Relaxed surfaces of TeSe2Zn3 (I-4m2)

Miller indices refer to the conventional cell with roughly a = 4.1 Å, c = 17.4 Å. A slab's termination, or an adsorbate's site, needn't be the most stable one. Unless it was free, the lattice is the bulk crystal's, which may come from another functional.

A (116) slab (12 Se, 6 Te and 18 Zn atoms), relaxed in r2SCAN+rVV10:
36
Lattice="5.8009 0 0 0 12.2681 0 0 0 24.6963" pbc="T T F"
Te 2.954 2.078 6.88
Se 2.936 10.02 7.057
Se 2.893 6.057 7.223
Zn 1.924 12.11 7.613
Zn 1.673 4.095 7.825
Zn 1.777 8.075 7.81
Zn 4.295 10.035 9.076
Zn 4.19 2.085 9.186
Zn 4.241 6.025 9.24
Te 5.719 12.22 9.221
Se 5.704 8.023 9.303
Se 5.689 4.038 9.422
Se 2.821 2.003 11.289
Se 2.821 5.977 11.29
Zn 1.378 7.979 11.298
Te 2.83 10.145 11.262
Zn 1.342 0.021 11.412
Zn 1.363 3.988 11.423
Zn 4.264 1.959 13.274
Zn 4.243 5.925 13.284
Se 5.721 3.943 13.407
Te 5.731 8.069 13.435
Zn 4.279 10.235 13.398
Se 5.721 12.238 13.406
Se 2.789 1.908 15.274
Se 2.803 10.192 15.393
Zn 1.289 3.861 15.511
Te 2.819 5.995 15.475
Zn 1.341 12.189 15.456
Zn 1.395 8.179 15.62
Zn 4.574 1.852 16.871
Zn 4.678 10.139 16.886
Zn 4.824 6.105 17.083
Se 5.794 12.158 17.473
Se 0.036 8.195 17.639
Te 0.053 3.869 17.817

A (100) slab (10 Se, 5 Te and 15 Zn atoms), relaxed in r2SCAN+rVV10:
30
Lattice="4.1018 0 0 0 17.2967 0 0 0 22.4637" pbc="T T F"
Te 0 17.289 6.815
Se 0 5.598 7.019
Se 0 11.624 7.054
Zn 2.051 6.718 7.547
Zn 2.051 1.241 7.669
Zn 2.051 12.689 7.675
Zn 0 15.896 9.028
Te 2.051 8.743 9.133
Zn 0 10.363 9.135
Se 2.051 3.048 9.232
Zn 0 4.428 9.151
Se 2.051 14.512 9.215
Te 0 0.057 11.232
Zn 2.051 1.654 11.232
Se 0 5.778 11.232
Zn 2.051 7.179 11.232
Se 0 11.702 11.232
Zn 2.051 13.113 11.232
Se 2.051 3.048 13.232
Se 2.051 14.512 13.249
Zn 0 4.428 13.312
Te 2.051 8.743 13.331
Zn 0 10.363 13.329
Zn 0 15.896 13.436
Zn 2.051 1.241 14.795
Zn 2.051 12.689 14.789
Zn 2.051 6.718 14.917
Se 0 5.598 15.445
Se 0 11.624 15.41
Te 0 17.289 15.649

A (112) slab (10 Se, 5 Te and 15 Zn atoms), relaxed in r2SCAN+rVV10 with the first 14 atoms held:
30
Lattice="5.8009 0 0 0 9.1217 0 0 0 28.8784" pbc="T T F"
Zn 1.45 6.229 11.618
Se 0 1.885 11.69
Zn 4.351 0.126 12.63
Se 2.9 4.47 12.557
Zn 1.45 2.716 13.499
Te 0 7.277 13.499
Se 2.9 0.963 14.44
Zn 4.351 5.307 14.368
Se 0 3.547 15.307
Zn 1.45 8.325 15.38
Zn 4.351 1.794 16.249
Te 2.9 6.355 16.249
Zn 1.45 4.385 17.117
Se 0 0.041 17.19
Te 0.276 9.042 7.704
Zn 4.308 1.495 8.299
Se 2.783 3.018 8.963
Zn 4.948 7.373 9.345
Zn 1.457 1.145 9.832
Se 0.151 5.3 9.772
Te 2.919 8.23 10.694
Zn 4.368 3.735 10.754
Se 2.922 2.622 18.046
Zn 4.439 7.249 18.137
Zn 1.533 0.785 18.965
Te 0.242 5.512 19.214
Zn 4.771 3.367 19.393
Se 2.813 8.035 19.892
Zn 4.449 0.338 20.455
Se 0.247 1.875 20.824

A (110) slab (20 Se, 10 Te and 30 Zn atoms), relaxed in r2SCAN+rVV10:
60
Lattice="5.8009 0 0 0 17.2967 0 0 0 28.7622" pbc="T T F"
Te 2.701 8.811 8.281
Te 0.199 17.134 8.281
Zn 4.236 1.508 8.377
Zn 4.465 7.14 8.377
Zn 4.351 12.972 8.475
Se 2.726 3.161 8.623
Se 0.174 5.487 8.623
Se 0.166 11.428 8.615
Se 2.734 14.517 8.615
Zn 1.377 1.569 9.971
Zn 1.524 7.079 9.971
Zn 4.272 10.162 9.964
Zn 4.429 15.783 9.964
Zn 4.351 4.324 10.104
Zn 1.45 12.972 10.091
Te 2.915 0.027 11.44
Te 5.786 8.621 11.44
Se 5.792 2.92 11.517
Se 2.909 5.728 11.517
Se 2.918 11.58 11.491
Se 5.784 14.365 11.491
Zn 1.45 4.324 12.923
Zn 1.427 10.228 12.906
Zn 4.351 12.972 12.927
Zn 1.474 15.717 12.906
Zn 4.332 1.586 12.962
Zn 4.37 7.062 12.962
Te 0.02 0 14.381
Se 2.892 2.967 14.396
Se 0.009 5.682 14.396
Te 2.88 8.648 14.381
Se 0.009 11.615 14.366
Se 2.892 14.33 14.366
Zn 4.351 4.324 15.835
Zn 4.37 10.234 15.8
Zn 1.45 12.972 15.839
Zn 4.332 15.711 15.8
Zn 1.474 1.58 15.856
Zn 1.427 7.068 15.856
Se 2.909 11.569 17.245
Se 5.792 14.376 17.245
Se 5.784 2.932 17.271
Se 2.918 5.717 17.271
Te 5.786 8.676 17.323
Te 2.915 17.269 17.323
Zn 1.45 4.324 18.671
Zn 4.351 12.972 18.658
Zn 4.429 1.514 18.798
Zn 4.272 7.134 18.798
Zn 1.524 10.217 18.791
Zn 1.377 15.727 18.791
Se 2.734 2.78 20.147
Se 0.166 5.869 20.147
Se 0.174 11.81 20.139
Se 2.726 14.135 20.139
Zn 4.351 4.324 20.287
Zn 4.465 10.156 20.385
Zn 4.236 15.789 20.385
Te 0.199 0.163 20.481
Te 2.701 8.486 20.481
